Relaxed structures from a DFT study of interstitial H near the interface of amorphous HfO2 on amorphous In2O3

They can include metastable forms and reference structures, such as a clean host or a free molecule. Learned potentials proposed many of the starting structures, and made any amorphous part.

A periodic cell (HHf80In104O316, charge +1), relaxed in HSE06:
501
Lattice="11 11 0 -11 11 0 0 0 26.2338" pbc="T T T"
O -3.251 3.581 0.012
O -0.132 20.482 0.021
O -0.095 4.39 0.058
O -0.121 9.425 0.086
Hf 7.717 8.119 0.249
Hf -3.398 8.195 0.224
Hf 5.446 5.565 0.288
O -1.571 7.062 0.3
O -5.223 9.447 0.311
O 5.791 9.493 0.293
O -1.487 18.176 0.331
Hf -5.492 5.496 0.366
O -0.033 15.514 0.399
O 3.814 17.449 0.535
O 3.755 6.504 0.582
In -1.163 11.209 0.619
In 9.78 11.192 0.638
O -9.986 11.836 0.56
O 1.028 11.814 0.585
In 1.745 16.661 0.63
O -3.265 11.778 0.729
O 7.705 11.859 0.739
In 1.721 5.657 0.757
O 2.64 3.657 0.94
O 2.686 14.653 1
O -8.274 9.728 1.093
O 2.723 9.668 1.158
In 0.7 2.825 1.392
In -6.836 8.297 1.391
In 4.288 8.335 1.435
In -5.288 11.365 1.405
In 5.71 11.37 1.399
In 0.737 13.878 1.425
O -4.554 7.133 1.599
O 6.393 7.214 1.631
O -7.237 12.308 1.599
O 3.755 12.273 1.616
O -2.392 9.264 1.683
O 8.631 9.347 1.704
O -1.152 1.925 1.91
O -1.114 12.928 1.916
In -0.278 19.324 1.915
In -0.322 8.354 1.985
In -3.053 13.86 2.021
In 7.906 13.867 2.076
O 5.527 15.63 2.14
O -5.492 15.676 2.075
O 1.508 18.246 2.086
O 1.387 7.181 2.229
In -8.904 11.158 2.454
In 2.093 11.15 2.483
O 0.778 4.61 2.603
O 6.076 13.036 2.639
O -4.891 13.064 2.597
In -6.811 14.112 2.663
In 4.161 14.081 2.708
O -2.683 4.787 2.881
O -2.717 15.756 2.895
O 0.986 15.754 2.879
O 0.202 10.163 3.138
O 0.209 21.149 3.078
O 1.313 1.922 3.292
O 5.621 10.233 3.266
O -5.349 10.266 3.261
O 1.336 12.952 3.301
In -4.4 5.917 3.424
O -6.839 7.637 3.378
O 4.154 7.666 3.437
In -3.537 9.228 3.381
In 7.461 9.248 3.372
In -4.415 16.926 3.387
In -0.863 16.323 3.602
In -0.828 5.372 3.69
O -0.942 18.424 3.744
O -1.075 7.477 3.761
In 2.339 17.482 3.812
In -0.775 1.445 3.937
In 2.381 6.555 3.917
In -0.743 12.451 3.95
O 3.381 4.57 4.121
O -2.773 13.064 4.103
O 8.195 13.062 4.118
O 3.454 15.54 4.17
O 7.206 7.574 4.445
O -3.884 7.593 4.485
O -8.338 10.605 4.515
In 1.499 3.615 4.555
O 2.646 10.583 4.558
In -4.671 12.011 4.566
In 6.31 12.005 4.591
O -6.659 13.099 4.615
O 4.327 13.055 4.663
In 1.553 14.628 4.653
O -0.626 3.41 4.757
O -0.584 14.437 4.766
In -6.795 9.107 4.873
In 4.238 9.152 4.899
O -3.095 10.49 4.945
O 7.884 10.494 4.954
In 0.788 20.622 5.049
In 0.781 9.636 5.123
O 0.969 5.585 5.246
O 2.219 19.075 5.311
O -4.604 5.031 5.397
O -4.604 16.039 5.361
O 2.223 8.062 5.454
In -2.71 3.576 5.598
In -2.08 7.54 5.65
In -2.7 14.576 5.578
O 1.257 16.607 5.564
In -2.016 18.521 5.621
O -0.318 0.485 5.69
O -1.857 5.5 5.695
O -0.323 11.498 5.722
O -1.795 16.486 5.661
In -6.242 14.8 5.777
In 4.767 14.779 5.807
In -7.815 11.952 6.108
O -5.936 10.773 6.157
O 5.074 10.763 6.181
In 3.185 11.931 6.161
O -4.334 13.424 6.225
O 6.661 13.42 6.249
O 1.791 2.618 6.379
O 1.791 13.566 6.424
O -0.667 8.915 6.491
O -0.646 19.915 6.453
O -6.377 7.994 6.647
O 4.669 8.021 6.678
In 8.984 10.55 6.676
In -2.034 10.562 6.691
In -0.251 5.009 6.966
In -0.246 15.966 7.003
In 2.601 17.767 6.999
In -4.994 6.391 7.131
In 6.072 6.385 7.104
O 4.199 5.323 7.167
In 2.772 6.934 7.178
O -3.422 7.899 7.184
O 7.618 7.89 7.159
O 4.166 16.275 7.208
O -1.358 3.159 7.432
O -6.814 13.442 7.425
O -1.37 14.142 7.444
In 0.322 1.62 7.504
O 4.187 13.411 7.467
O 1.868 10.932 7.635
O -9.117 10.974 7.6
In 0.314 12.61 7.551
In -5.306 9.388 7.903
In 5.746 9.401 7.942
In -5.041 12.419 7.872
In 5.973 12.422 7.901
O 1.601 5.166 7.998
O -3.629 10.805 8.069
O 7.397 10.813 8.068
O 1.557 16.046 8.135
O -0.922 6.478 8.304
O -0.933 17.454 8.3
O -0.902 11.138 8.411
O 10.124 11.133 8.386
In 2.921 3.681 8.503
O -3.723 5.175 8.6
In 0.356 9.344 8.635
In 2.954 14.653 8.569
O -3.721 16.169 8.584
O 1.656 18.723 8.559
In 0.385 20.328 8.593
O 1.69 7.78 8.682
O -6.314 11.016 8.998
O 4.688 11.005 9.011
In -2.736 7.195 9.076
O -5.058 7.693 9.104
O 5.969 7.682 9.099
In -2.722 18.193 9.073
O 1.509 2.23 9.331
In -2.286 3.53 9.35
O 1.502 13.198 9.371
In -2.302 14.521 9.362
In -8.343 11.412 9.597
In 2.654 11.39 9.631
O -4.414 13.408 9.603
O 6.61 13.403 9.625
In 0.689 6.086 9.689
O -1.45 8.891 9.696
In 0.676 17.09 9.701
O -1.426 19.889 9.68
O -0.503 4.362 9.937
In -2.411 10.822 10.012
In 8.621 10.825 9.998
O -0.554 15.381 10.002
O 4.026 4.313 10.092
O 4.056 15.247 10.165
In -4.973 15.503 10.152
In 6.047 15.5 10.176
O -9.605 10.006 10.421
O 1.354 10.03 10.473
O -1.677 1.832 10.617
O -1.698 12.823 10.629
O -4.339 10.029 10.806
O 6.676 10.024 10.774
In -5.421 11.835 10.874
In 5.589 11.823 10.883
In 0.367 2.909 11.092
In 0.358 13.917 11.106
O -3.07 7.321 11.166
O 3.584 7.461 11.25
In -5.321 8.014 11.16
In 5.69 8.02 11.155
O -3.06 18.32 11.16
O -3.152 4.274 11.299
O -7.42 7.443 11.264
O -7.39 12.191 11.321
O 3.621 12.162 11.345
O -3.187 15.263 11.301
O 0.456 7.177 11.426
O 0.468 18.178 11.429
O 1.67 4.776 11.51
O 1.671 15.758 11.539
O -5.255 5.91 11.719
O 5.741 5.917 11.698
In -1.31 8.283 11.811
In -1.301 19.285 11.799
In 2.005 19.616 11.845
In 3.661 5.444 11.935
In 1.997 8.61 11.85
In 3.662 16.431 11.957
O -1.972 10.289 12.072
O 9.037 10.293 12.056
In -2.721 13.595 12.436
In 8.287 13.596 12.428
O -4.249 12.179 12.494
O 6.77 12.169 12.493
O 0.972 1.611 12.717
In -3.325 5.888 12.719
O 0.969 12.615 12.727
In -3.326 16.884 12.707
O -0.752 3.699 12.854
In 0.232 5.53 12.931
O -0.763 14.697 12.876
In 0.229 16.525 12.939
In -7.946 13.245 13.054
In 3.051 13.236 13.06
O -6.554 14.726 13.082
O 4.441 14.714 13.109
O -5.173 8.7 13.174
O 5.83 8.712 13.162
In -3.8 10.26 13.237
In 7.216 10.257 13.241
O 0.199 9.065 13.289
In -0.489 11.013 13.303
In 10.502 11.008 13.315
O 0.202 20.067 13.274
O -1.491 6.796 13.38
O -1.493 17.801 13.375
O -7.893 9.104 13.534
O 3.107 9.093 13.539
O -1.713 12.574 14.007
O 9.289 12.579 14.002
O 3.982 6.104 14.14
O 1.613 3.941 14.21
O -3.799 14.463 14.167
O 7.197 14.456 14.162
O 1.605 14.938 14.232
O 3.983 17.096 14.157
O -4.263 17.005 14.544
Hf 0.134 2.672 14.591
O -4.252 5.992 14.559
O -7.337 12.021 14.602
O 3.655 12.013 14.611
Hf 0.13 13.666 14.605
O 0.79 6.446 14.721
Hf -6.495 8.109 14.703
Hf 4.516 8.111 14.697
O -2.262 9.272 14.695
O 8.741 9.297 14.674
O 0.784 17.445 14.729
In -8.745 10.443 14.829
In 2.251 10.431 14.836
Hf -5.588 15.327 14.779
Hf 5.411 15.323 14.793
O 0.523 0.565 15.113
Hf -0.55 8.038 15.123
O 0.52 11.554 15.116
Hf -0.558 19.038 15.11
O -4.086 11.35 15.151
O 6.909 11.355 15.153
Hf 2.444 5.519 15.502
Hf 2.435 16.509 15.515
O -1.312 3.638 15.644
Hf -3.048 13.209 15.614
Hf 7.95 13.208 15.61
O 1.206 8.839 15.731
O -1.311 14.637 15.658
O 1.191 19.851 15.713
O -4.849 8.394 15.824
O 6.173 8.41 15.809
O 3.612 3.875 15.911
O 3.609 14.871 15.931
O -7.134 9.764 16.065
O 3.87 9.759 16.073
Hf -6.056 11.621 16.194
Hf 4.937 11.625 16.201
O -1.756 6.534 16.261
O 3.346 7.201 16.307
O -5.084 13.601 16.257
O 5.913 13.604 16.26
O -1.768 17.532 16.256
O 3.323 18.204 16.311
Hf -3.841 6.836 16.424
Hf -3.842 17.836 16.422
Hf -2.896 10.073 16.49
Hf 8.09 10.072 16.486
O 0.907 2.461 16.59
O -1.843 11.832 16.59
O 9.156 11.826 16.587
O 0.906 13.445 16.603
O -5.279 5.356 16.687
O -5.276 16.355 16.672
O -0.943 9.368 16.918
O -0.966 20.339 16.899
Hf -1.599 4.743 17.279
Hf -1.602 15.745 17.29
Hf 0.107 0.782 17.39
O 1.767 5.069 17.357
Hf 2.289 8.528 17.392
Hf 0.106 11.762 17.397
O 1.754 16.062 17.369
Hf 2.254 19.526 17.379
O -2.955 3.239 17.462
O -4.734 10.705 17.475
O 6.258 10.706 17.477
O -2.953 14.239 17.469
Hf 2.589 3.135 17.63
O -7.321 12.165 17.623
O 3.674 12.167 17.632
Hf 2.585 14.128 17.642
O -3.173 8.365 17.749
O 7.811 8.368 17.757
O -9.478 10.419 17.871
O 1.538 10.413 17.884
Hf -4.749 14.993 17.982
Hf 6.247 14.989 17.991
O 0.677 7.49 18.137
O 0.659 18.485 18.145
O -3.346 5.616 18.24
O -3.354 16.62 18.24
O -6.583 14.44 18.542
O 4.413 14.438 18.561
O -0.372 4.444 18.764
Hf -1.062 8.606 18.828
O -2.503 10.352 18.832
O 8.488 10.36 18.833
O -0.382 15.442 18.782
Hf -1.097 19.606 18.814
O 1.52 1.677 18.928
O -0.894 1.527 19.048
O -0.895 12.524 19.046
O 1.515 12.669 18.95
Hf -4.415 9.65 19.116
Hf 6.576 9.663 19.127
O -7.823 9.032 19.185
O 3.195 9.041 19.212
Hf 1.223 5.821 19.351
O -5.156 7.822 19.401
O 5.843 7.835 19.433
Hf -8.063 11.14 19.36
Hf 2.936 11.146 19.381
Hf 1.213 16.816 19.368
O 2.154 3.893 19.618
O 3.144 6.301 19.577
O 2.142 14.886 19.632
O 3.143 17.276 19.587
O -1.942 7.181 19.917
O -6.021 10.684 19.911
O 4.984 10.727 19.916
O -1.955 18.18 19.914
Hf 0.261 2.912 20.116
Hf 0.253 13.91 20.125
O -4.851 15.444 20.078
O 6.15 15.452 20.082
Hf -3.844 6.382 20.215
Hf -3.857 17.38 20.238
O -0.482 9.87 20.273
O -0.498 20.865 20.261
Hf -2.032 11.555 20.436
Hf 8.969 11.566 20.448
Hf -6.978 7.674 20.517
Hf -6.875 14.621 20.512
Hf 4.107 14.644 20.529
Hf 4.027 7.666 20.553
O -3.77 12.751 20.608
O 7.236 12.772 20.636
O 0.51 7.409 20.651
O 0.499 18.393 20.666
O -7.302 12.658 20.779
O 3.673 12.681 20.805
O -3.804 10.194 21.072
O 7.196 10.214 21.073
O 0.29 4.892 21.158
O -9.054 10.707 21.201
O 1.951 10.703 21.229
O 0.294 15.88 21.179
O -2.572 5.122 21.314
O -1.39 13.436 21.343
O -2.562 16.105 21.299
O -1.37 2.444 21.358
O -5.522 6.636 21.527
Hf -5.348 11.729 21.532
Hf 5.644 11.753 21.547
O 5.478 6.632 21.558
Hf 0.844 20.067 21.743
Hf -1.079 6.504 21.848
Hf 0.868 9.052 21.771
Hf -3.536 14.451 21.834
Hf -1.096 17.506 21.848
O 1.163 2.438 21.929
Hf 7.457 14.469 21.856
O 3.263 4.696 21.95
O -3.204 7.577 22.022
O 1.105 13.432 21.991
O 3.211 15.685 21.983
O -3.189 18.554 22.025
O 2.795 8.029 22.111
O -5.591 13.812 22.133
O 5.39 13.832 22.147
O 2.783 19.036 22.067
O -1.669 11.074 22.386
O 9.34 11.077 22.39
O -0.971 8.488 22.666
O -6.722 10.882 22.733
O -0.989 19.483 22.665
O 4.278 10.913 22.752
Hf -8.5 12.042 22.784
Hf 2.496 12.04 22.814
Hf 1.37 4.425 22.947
Hf -2.942 9.517 22.909
Hf 8.048 9.53 22.9
Hf 1.326 15.417 23.003
O -4.539 4.749 23.231
O 0.689 6.438 23.174
O -4.516 15.751 23.204
O 0.649 17.419 23.202
Hf -0.753 1.762 23.306
Hf -0.746 12.732 23.273
Hf -4.537 6.769 23.369
Hf 6.506 6.771 23.416
O -4.215 11.26 23.526
O 6.797 11.286 23.55
O -2.773 13.708 23.505
O 8.238 13.739 23.52
Hf -6.538 15.365 23.612
Hf 4.427 15.376 23.636
O 6.155 8.804 23.66
O -4.801 8.777 23.767
O 0.84 11.532 23.809
O -10.155 11.551 23.8
O -7.929 13.772 23.78
O 3.01 13.788 23.824
O 1.138 19.983 23.848
O -1.735 6.247 23.907
O 1.144 8.959 23.909
O -1.776 17.229 23.937
O -0.048 3.534 24.009
O -0.227 14.598 23.99
O 4.57 17.419 24.022
Hf 2.601 18.278 24.037
O 4.609 6.39 24.108
Hf 2.61 7.245 24.087
O 2.542 5.171 24.431
Hf -5.989 10.286 24.548
O 2.509 16.196 24.476
Hf 5.027 10.277 24.561
Hf -0.526 7.828 24.709
Hf -0.541 18.826 24.714
O -2.387 8.977 24.837
O 8.562 8.964 24.821
O -7.51 8.907 24.939
O -7.848 11.432 24.868
O 3.146 11.418 24.892
O 3.495 8.898 24.97
O -1.61 12.056 25.011
O 9.366 12.089 25.034
Hf -3.537 12.695 25.1
Hf 7.442 12.745 25.103
In -1.588 15.643 25.287
H 0.059 4.005 25.354
O -4.031 6.44 25.44
Hf -9.258 10.134 25.517
O -6.025 14.881 25.533
O 4.947 14.885 25.538
O -4.097 17.527 25.46
In -2.05 5.138 25.635
Hf 1.777 10.105 25.575
O -5.503 12.093 25.595
O 5.482 12.127 25.584
O 1.236 18.274 25.616
O 1.207 7.179 25.654
In -7.441 13.245 25.86
In 3.552 13.235 25.888
O -3.089 14.476 26.164

A periodic cell (HHf80In104O316, charge -1), relaxed in HSE06:
501
Lattice="11 11 0 -11 11 0 0 0 26.2338" pbc="T T T"
O -0.113 9.515 0.043
Hf 7.707 8.09 0.244
Hf -3.3 8.164 0.237
Hf -5.445 5.51 0.338
Hf 5.441 5.542 0.316
O -1.503 7.206 0.338
O -5.177 9.496 0.279
O 5.785 9.483 0.277
O -1.517 18.093 0.277
O 0.014 15.562 0.392
O 3.785 6.546 0.526
O 3.873 17.467 0.541
O -0.096 4.57 0.597
In 9.795 11.147 0.631
In -1.182 11.26 0.633
O 1.045 11.884 0.572
In 1.807 16.694 0.575
O -10.032 11.55 0.67
O 7.726 11.825 0.74
O -3.292 11.879 0.745
In 1.712 5.727 0.847
O 2.715 14.69 0.999
In 0.831 2.75 1.149
O 2.774 9.777 1.096
O 2.781 3.852 1.206
O -8.177 9.656 1.153
In -6.662 8.294 1.431
In 4.236 8.353 1.426
In -5.33 11.399 1.372
In 5.72 11.371 1.391
In 0.757 13.925 1.43
O -4.54 7.196 1.642
O 6.438 7.211 1.649
O -7.269 12.325 1.564
O 3.786 12.319 1.616
O 8.652 9.304 1.698
O -2.369 9.38 1.7
O -1.073 1.945 1.844
In -0.317 8.399 1.943
O -1.109 12.988 1.905
In -0.282 19.304 1.921
In -3.082 13.869 2.02
In 7.984 13.854 2.024
O 1.514 7.446 2.143
O -5.422 15.665 2.086
O 5.556 15.653 2.124
O 1.483 18.205 2.085
In -8.872 11.138 2.475
In 2.101 11.191 2.457
O -4.919 13.06 2.618
O 6.136 13.056 2.619
In -6.824 14.137 2.695
In 4.209 14.102 2.703
O 0.993 15.737 2.915
O -2.753 4.731 2.998
O 1.067 5.015 2.994
O -2.714 15.731 2.964
O 0.173 10.248 3.116
O 0.229 21.121 3.095
O 1.367 2.025 3.184
O -5.384 10.238 3.231
O 5.632 10.248 3.24
In 7.44 9.217 3.344
O 1.347 12.972 3.301
In -4.467 5.951 3.447
O -6.784 7.561 3.416
O 4.172 7.643 3.414
In -3.544 9.254 3.361
In -4.427 16.921 3.418
In -0.875 5.362 3.552
In -0.851 16.318 3.621
O -0.995 7.471 3.746
In 2.35 17.461 3.797
O -0.947 18.417 3.753
In -0.657 1.506 3.876
In 2.322 6.573 3.866
In -0.733 12.453 3.928
O -2.769 13.047 4.095
O 8.291 13.033 4.091
O 3.522 4.562 4.229
O 3.483 15.526 4.177
O -3.826 7.605 4.468
O 7.199 7.57 4.457
O -8.339 10.59 4.523
O 2.657 10.621 4.518
In 6.361 12.003 4.549
In 1.595 3.675 4.598
In -4.679 12.005 4.556
O -0.538 3.484 4.705
O -6.639 13.038 4.651
O 4.38 13.044 4.653
In 1.57 14.617 4.665
O -0.574 14.426 4.8
In -6.797 9.078 4.874
In 4.195 9.114 4.894
O 7.855 10.457 4.948
O -3.135 10.49 4.961
In 0.782 20.603 5.048
In 0.778 9.659 5.074
O 2.224 19.062 5.298
O -4.585 5.043 5.417
O 2.212 8.129 5.372
O -4.576 16.021 5.407
In -2.67 3.599 5.511
In -2.705 14.582 5.55
In -2.047 7.526 5.633
O 1.284 16.596 5.577
In -2.035 18.52 5.63
O -0.304 0.506 5.655
O -1.754 5.502 5.655
O 1.336 5.627 5.651
O -0.323 11.507 5.716
O -1.777 16.488 5.673
In -6.218 14.762 5.816
In 4.803 14.76 5.808
In -7.802 11.917 6.122
In 3.209 11.918 6.138
O -5.94 10.707 6.176
O 5.067 10.717 6.179
O -4.314 13.399 6.24
O 6.717 13.408 6.215
O 1.808 2.56 6.359
O 1.825 13.563 6.439
O -0.668 8.922 6.464
O -0.659 19.921 6.454
O 4.63 7.945 6.65
In 8.994 10.587 6.634
O -6.384 7.946 6.651
In -2.028 10.567 6.677
In -0.211 4.982 6.995
In 2.638 6.755 7.039
In -0.238 15.951 7.002
In 2.612 17.748 6.992
In 6.029 6.359 7.135
In -4.988 6.367 7.153
O -3.411 7.864 7.176
O 7.594 7.86 7.167
O 4.173 16.237 7.223
O 4.2 5.237 7.266
O -1.332 3.152 7.422
In 0.34 1.609 7.501
In 0.327 12.598 7.543
O -6.806 13.379 7.465
O 4.224 13.388 7.456
O -1.353 14.129 7.459
O -9.119 10.934 7.611
O 1.882 10.93 7.616
In -5.3 9.364 7.884
In 5.722 9.361 7.882
In -5.016 12.391 7.884
In 6.007 12.391 7.862
O -3.612 10.778 8.078
O 7.404 10.781 8.052
O 1.56 16.028 8.146
O 1.568 5.021 8.185
O -0.931 6.443 8.316
O -0.934 17.439 8.305
O -0.883 11.114 8.404
O 10.123 11.13 8.367
In 2.968 14.632 8.545
O 1.655 18.708 8.547
In 2.981 3.639 8.572
O -3.726 5.16 8.611
O 1.661 7.707 8.585
In 0.375 9.303 8.594
O -3.716 16.156 8.612
In 0.386 20.32 8.574
O -6.299 10.98 9.015
O 4.708 10.983 8.999
In -2.729 7.184 9.077
O -5.05 7.687 9.107
O 5.962 7.685 9.105
In -2.727 18.186 9.07
In -2.286 3.519 9.337
O 1.509 2.185 9.356
O 1.515 13.181 9.371
In -2.288 14.516 9.362
In -8.335 11.377 9.6
In 2.671 11.365 9.601
O -4.389 13.384 9.613
O 6.623 13.385 9.594
In 0.675 6.077 9.719
O -1.429 8.87 9.697
In 0.676 17.084 9.698
O -1.418 19.878 9.676
O -0.566 4.382 10.034
In -2.382 10.807 10.004
In 8.629 10.811 9.979
O -0.55 15.38 10.025
O 4.061 4.206 10.196
O 4.052 15.214 10.168
In -4.955 15.486 10.177
In 6.041 15.476 10.178
O -9.61 9.982 10.421
O 1.386 9.986 10.434
O -1.68 1.816 10.612
O -1.68 12.814 10.631
O -4.316 10.016 10.831
O 6.694 10.013 10.803
In -5.408 11.816 10.873
In 5.604 11.809 10.85
In 0.363 2.9 11.092
In 0.371 13.905 11.104
O -3.067 7.309 11.17
In -5.315 8.005 11.162
In 5.688 8.011 11.155
O -3.056 18.313 11.161
O -3.178 4.254 11.311
O -7.419 7.435 11.266
O 3.584 7.441 11.263
O -7.38 12.144 11.333
O 3.633 12.127 11.328
O -3.173 15.257 11.316
O 0.469 7.169 11.448
O 0.471 18.164 11.434
O 1.676 4.748 11.549
O 1.678 15.744 11.552
O -5.26 5.901 11.716
O 5.746 5.912 11.713
In -1.305 8.272 11.812
In -1.297 19.279 11.794
In 2.004 19.605 11.85
In 2.005 8.605 11.856
In 3.665 5.43 11.959
O 9.046 10.29 12.048
In 3.662 16.42 11.955
O -1.955 10.284 12.068
In -2.711 13.585 12.436
In 8.287 13.582 12.426
O -4.245 12.177 12.499
O 6.752 12.175 12.485
O 0.974 1.609 12.725
In -3.326 5.872 12.72
O 0.984 12.61 12.735
In -3.322 16.883 12.716
O -0.762 3.684 12.875
In 0.229 5.513 12.946
O -0.758 14.685 12.878
In 0.232 16.516 12.945
In -7.942 13.228 13.037
In 3.072 13.202 13.029
O -6.562 14.713 13.113
O 4.428 14.705 13.116
O -5.175 8.695 13.175
O 5.825 8.703 13.164
In -3.796 10.253 13.226
In 7.209 10.257 13.218
O 0.206 9.061 13.295
In -0.498 11.002 13.329
In 10.495 11.001 13.322
O 0.202 20.062 13.274
O -1.494 6.789 13.382
O -1.49 17.797 13.376
O -7.895 9.101 13.536
O 3.108 9.097 13.544
O -1.712 12.571 14.012
O 9.279 12.569 14.005
O 1.593 3.952 14.239
O 3.984 6.103 14.152
O -3.798 14.462 14.17
O 7.189 14.453 14.165
O 3.984 17.093 14.161
O 1.583 14.965 14.251
Hf 0.128 2.667 14.598
O -4.254 5.99 14.562
O -7.342 12.021 14.601
O 3.653 12.01 14.607
Hf 0.134 13.667 14.607
O -4.258 17 14.554
O 0.788 6.454 14.727
Hf -6.496 8.108 14.705
Hf 4.514 8.112 14.704
O -2.255 9.286 14.683
O 8.741 9.301 14.664
O 0.786 17.462 14.727
In -8.747 10.444 14.831
In 2.25 10.43 14.846
Hf -5.59 15.323 14.793
Hf 5.404 15.323 14.798
O 0.518 0.561 15.116
Hf -0.548 8.038 15.129
O -4.086 11.352 15.148
O 6.902 11.355 15.144
O 0.522 11.555 15.126
Hf -0.559 19.041 15.111
Hf 2.437 5.519 15.513
Hf 2.43 16.515 15.519
Hf -3.05 13.21 15.615
Hf 7.942 13.207 15.611
O -1.322 3.63 15.652
O 1.208 8.839 15.738
O -1.312 14.636 15.658
O 1.19 19.857 15.715
O -4.848 8.396 15.821
O 6.173 8.411 15.808
O 3.608 3.879 15.923
O 3.603 14.876 15.935
O -7.132 9.768 16.062
O 3.871 9.762 16.076
Hf -6.061 11.624 16.195
Hf 4.931 11.63 16.202
O -1.763 6.531 16.26
O 3.341 7.205 16.315
O -5.088 13.605 16.256
O 5.904 13.605 16.262
O -1.767 17.533 16.254
O 3.321 18.211 16.312
Hf -3.845 6.836 16.431
Hf -3.842 17.836 16.425
Hf -2.896 10.077 16.487
Hf 8.083 10.072 16.478
O 0.9 2.456 16.596
O -1.842 11.834 16.59
O 9.148 11.826 16.584
O 0.905 13.45 16.607
O -5.285 5.356 16.69
O -5.283 16.361 16.681
O -0.947 9.36 16.908
O -0.971 20.342 16.893
Hf -1.609 4.741 17.284
Hf -1.603 15.747 17.29
Hf 0.099 0.783 17.398
O 1.748 5.067 17.357
Hf 2.282 8.523 17.407
Hf 0.104 11.771 17.406
O 1.746 16.069 17.37
Hf 2.25 19.531 17.384
O -2.966 3.237 17.466
O -4.735 10.714 17.472
O 6.254 10.713 17.47
O -2.958 14.242 17.467
Hf 2.579 3.137 17.637
O -7.328 12.17 17.619
O 3.663 12.173 17.628
Hf 2.579 14.136 17.647
O -3.173 8.372 17.739
O 7.809 8.372 17.75
O -9.485 10.423 17.873
O 1.529 10.416 17.889
Hf -4.754 14.997 17.989
Hf 6.243 14.995 17.999
O 0.665 7.491 18.138
O 0.655 18.493 18.146
O -3.351 5.618 18.242
O -3.351 16.624 18.232
O -6.591 14.447 18.543
O 4.407 14.442 18.565
O -0.386 4.445 18.768
Hf -1.07 8.612 18.83
O -2.5 10.361 18.819
O 8.479 10.367 18.821
O -0.386 15.453 18.786
Hf -1.102 19.618 18.814
O 1.511 1.68 18.937
O -0.904 1.536 19.043
O -0.899 12.541 19.046
O 1.51 12.68 18.953
Hf -4.414 9.659 19.114
Hf 6.566 9.672 19.122
O -7.816 9.047 19.172
O 3.192 9.058 19.213
Hf 1.207 5.823 19.364
O -5.151 7.829 19.378
O 5.832 7.846 19.411
Hf -8.064 11.15 19.368
Hf 2.928 11.155 19.389
Hf 1.208 16.829 19.377
O 3.122 6.329 19.541
O 2.142 3.897 19.616
O 2.137 14.898 19.634
O 3.138 17.295 19.574
O -1.961 7.202 19.918
O -6.019 10.686 19.916
O 4.979 10.742 19.911
O -1.962 18.196 19.906
Hf 0.249 2.919 20.126
Hf 0.248 13.924 20.135
O -4.854 15.458 20.065
O 6.141 15.46 20.086
Hf -3.851 6.391 20.236
Hf -3.864 17.393 20.23
O -0.488 9.88 20.267
O -0.511 20.88 20.257
Hf -2.034 11.564 20.435
Hf 8.95 11.578 20.439
Hf -6.971 7.688 20.506
Hf 4.014 7.668 20.547
Hf -6.887 14.623 20.516
Hf 4.098 14.652 20.533
O -3.768 12.758 20.592
O 7.215 12.782 20.616
O 0.488 7.413 20.65
O 0.491 18.401 20.666
O -7.314 12.664 20.766
O 3.658 12.693 20.806
O -3.79 10.203 21.055
O 7.189 10.222 21.06
O 0.291 4.892 21.156
O -9.065 10.718 21.191
O 1.935 10.72 21.23
O 0.292 15.891 21.184
O -1.4 2.453 21.338
O -2.56 5.118 21.301
O -1.396 13.45 21.343
O -2.562 16.115 21.274
O 5.474 6.639 21.525
O -5.521 6.666 21.512
Hf -5.352 11.742 21.54
Hf 5.642 11.756 21.553
Hf 0.841 20.081 21.743
Hf 0.858 9.059 21.773
Hf -3.535 14.461 21.819
Hf 7.448 14.478 21.843
Hf -1.108 17.514 21.849
O 3.234 4.721 21.924
Hf -1.086 6.513 21.866
O 1.099 2.451 21.977
O -3.185 7.55 22.04
O 1.096 13.45 21.997
O 3.202 15.701 21.981
O -3.203 18.562 22.012
O 2.777 19.051 22.038
O 2.774 8.04 22.089
O -5.584 13.827 22.098
O 5.378 13.838 22.148
O -1.664 11.089 22.383
O 9.316 11.097 22.383
O -0.981 8.49 22.667
O -6.733 10.9 22.727
O 4.264 10.919 22.739
O -0.995 19.499 22.658
Hf -8.518 12.021 22.816
Hf 2.494 12.061 22.813
Hf -2.954 9.536 22.9
Hf 8.035 9.535 22.896
Hf 1.345 4.417 22.978
Hf 1.317 15.424 23.023
O -4.547 4.78 23.194
O 0.693 6.428 23.161
O -4.526 15.765 23.179
O 0.639 17.428 23.212
Hf -0.76 1.763 23.287
Hf -0.768 12.755 23.29
Hf -4.543 6.805 23.397
Hf 6.481 6.782 23.404
O -4.22 11.294 23.505
O 6.784 11.287 23.527
O -2.787 13.721 23.491
O 8.206 13.733 23.506
O -4.842 8.828 23.646
O 6.137 8.817 23.63
Hf -6.55 15.376 23.587
Hf 4.434 15.388 23.625
O -7.881 13.759 23.668
O -10.197 11.572 23.788
O 0.838 11.56 23.824
O 2.997 13.818 23.822
O 1.153 20.001 23.827
O 1.132 8.975 23.891
O -1.793 17.239 23.905
O -0.237 3.648 23.988
O -1.719 6.242 23.961
O 4.574 6.419 24.022
O -0.245 14.623 24.002
O 4.55 17.421 23.975
Hf 2.614 18.299 24.007
Hf 2.594 7.246 24.083
O 2.543 5.152 24.419
Hf -5.996 10.306 24.549
O 2.503 16.215 24.494
Hf 5.017 10.277 24.559
Hf -0.539 7.846 24.74
Hf -0.539 18.839 24.695
O -2.424 8.996 24.816
O 8.541 8.953 24.805
O -7.468 8.879 24.928
O 3.475 8.925 24.932
O -7.89 11.387 24.874
O 3.158 11.46 24.866
O -1.643 12.078 25.013
O 9.378 12.09 25.031
Hf -3.572 12.747 25.1
Hf 7.454 12.736 25.108
In -1.582 15.725 25.337
In -1.532 4.694 25.359
O -4.121 6.573 25.431
O -4.148 17.528 25.445
Hf 1.763 10.16 25.537
O -6.059 14.892 25.51
O 4.982 14.896 25.522
H 1.564 2.584 25.65
O 1.203 7.183 25.633
Hf -9.216 10.03 25.606
O -5.532 12.135 25.56
O 5.493 12.129 25.586
O 1.282 18.341 25.606
In -7.57 13.321 25.856
In 3.559 13.258 25.89
O -3.116 3.549 26.178
O -3.101 14.538 26.161
O -0.174 20.384 26.218
